Trigonal Ba2TlNbO6 from first principles

The starting structure is a guess, made by putting other elements into another crystal's structure, and relaxing or resizing it with learned potentials.

How was it computed?
HSE06: hybrid DFT (our DFT code), gave the structure
r2SCAN: meta-GGA DFT (our DFT code), relaxed for itself
MACE-MPA-0: machine-learned potential, relaxed for itself
TASK: meta-GGA DFT (VASP), at the HSE06 geometry

Computing times, on virtual CPUs of a shared AMD EPYC server
Method | k-points | One run
HSE06 (our DFT code) | 5×5×5 | 70 s on 2 CPUs
r2SCAN (our DFT code) | 5×5×5 | 53 s on 1 CPU
TASK (VASP) | 5×5×5 | not given
mBJ (VASP) | 5×5×5 | not given
MACE-MPA-0 | n/a | under 1 s on 1 CPU
One run is the wall time to compute the 10-atom cell from scratch, at fixed geometry with those k-points, plus any analysis of its bands, orbitals and charges, which differs between methods.

Spin-orbit coupling is left out of the properties listed below, though the crystal holds Tl. TASK is a meta-GGA for band gaps, whose exchange depends strongly on the kinetic energy density, with LDA correlation.

What does the calculation predict?
Band gap (eV): HSE06 gives 3.70, r2SCAN gives 2.66, TASK gives 2.96
Formation energy (eV/atom): HSE06 gives −2.408, r2SCAN gives −2.605, MACE-MPA-0 gives −2.456
Volume per atom (Å³): HSE06 gives 14.78, r2SCAN gives 14.96, MACE-MPA-0 gives 15.68
Harmonic-mean electron mass (m_e): HSE06 gives 0.350, r2SCAN gives 0.350, TASK gives 0.330
Highest TO phonon at Γ (cm⁻¹): MACE-MPA-0 gives 688

In HSE06 the gap is indirect.

What is known of its stability?
At 0 K, PBEsol in our DFT code finds a vibration that is very soft or unstable.

Where are the atoms?
The crystal is trigonal (R-3). Its primitive cell in POSCAR format:
Ba2TlNbO6
1.0
4.8306 1.7161 2.9724
4.8306 -3.4322 0
4.8306 1.7161 -2.9724
O Nb Ba Tl
6 1 2 1
Direct
0.2664 0.701 0.7682
0.7336 0.299 0.2318
0.7682 0.2664 0.701
0.2318 0.7336 0.299
0.701 0.7682 0.2664
0.299 0.2318 0.7336
0.5 0.5 0.5
0.2501 0.2501 0.2501
0.7499 0.7499 0.7499
0 0 0